Relaxed surfaces of CsTe2Y14Ge12 (Immm)

Miller indices refer to the conventional cell with roughly a = 4.3 Å, b = 4.0 Å, c = 84.2 Å. A slab's termination, or an adsorbate's site, needn't be the most stable one. Unless it was free, the lattice is the bulk crystal's, which may come from another functional.

A (001) slab (2 Cs, 24 Ge, 4 Te and 28 Y atoms), relaxed in r2SCAN:
58
Lattice="5.8352 0 0 0.3779 5.8229 0 0 0 58.468" pbc="T T F"
Cs 0 0 8.235
Te 2.918 0 11.045
Te 0.189 2.911 11.045
Y 3.107 2.911 12.025
Y 0 0 12.101
Y 2.918 0 14.319
Y 0.189 2.911 14.319
Ge 0 0 14.93
Ge 3.107 2.911 14.893
Ge 4.468 1.458 16.732
Ge 1.745 4.365 16.732
Y 1.553 1.456 17.3
Y 4.66 4.367 17.3
Y 4.47 1.456 19.705
Y 1.743 4.367 19.705
Ge 1.553 1.456 20.266
Ge 4.66 4.367 20.266
Ge 2.918 0 22.099
Ge 0.189 2.911 22.099
Y 0 0 22.665
Y 3.107 2.911 22.665
Y 2.918 0 25.069
Y 0.189 2.911 25.069
Ge 0 0 25.637
Ge 3.107 2.911 25.637
Ge 4.471 1.456 27.463
Ge 1.742 4.367 27.463
Y 1.553 1.456 28.034
Y 4.66 4.367 28.034
Y 4.471 1.456 30.434
Y 1.742 4.367 30.434
Ge 1.553 1.456 31.005
Ge 4.66 4.367 31.005
Ge 2.918 0 32.831
Ge 0.189 2.911 32.831
Y 0 0 33.399
Y 3.107 2.911 33.399
Y 2.918 0 35.803
Y 0.189 2.911 35.803
Ge 0 0 36.369
Ge 3.107 2.911 36.369
Ge 4.471 1.456 38.202
Ge 1.742 4.367 38.202
Y 1.554 1.455 38.763
Y 4.659 4.368 38.763
Y 4.471 1.456 41.168
Y 1.742 4.367 41.168
Ge 1.556 1.453 41.736
Ge 4.657 4.37 41.736
Ge 0.189 2.911 43.538
Ge 2.918 0 43.575
Y 0 0 44.149
Y 3.107 2.911 44.149
Y 2.918 0 46.443
Y 0.189 2.911 46.367
Te 0 0 47.423
Te 3.107 2.911 47.423
Cs 0.189 2.911 50.233

A (001) slab (1 Cs, 12 Ge, 2 Te and 14 Y atoms), relaxed in r2SCAN with the first 22 atoms held:
29
Lattice="3.9903 0 0 0 4.2576 0 0 0 55.6646" pbc="T T F"
Y 1.995 2.129 14.301
Ge 0 0 14.926
Ge 1.995 0 16.73
Y 0 2.129 17.3
Y 1.995 0 19.703
Ge 0 2.129 20.264
Ge 1.995 2.129 22.096
Y 0 0 22.666
Y 1.995 2.129 25.068
Ge 0 0 25.637
Ge 1.995 0 27.463
Y 0 2.129 28.035
Y 1.995 0 30.433
Ge 0 2.129 31.005
Ge 1.995 2.129 32.831
Y 0 0 33.4
Y 1.995 2.129 35.802
Ge 0 0 36.372
Ge 1.995 0 38.204
Y 0 2.129 38.765
Y 1.995 0 41.168
Ge 0 2.129 41.738
Cs 0 0 8.134
Te 1.995 2.129 10.992
Y 0 0 12.083
Ge 1.995 2.129 43.595
Y 0 0 44.121
Y 1.995 2.129 46.459
Te 0 0 47.328
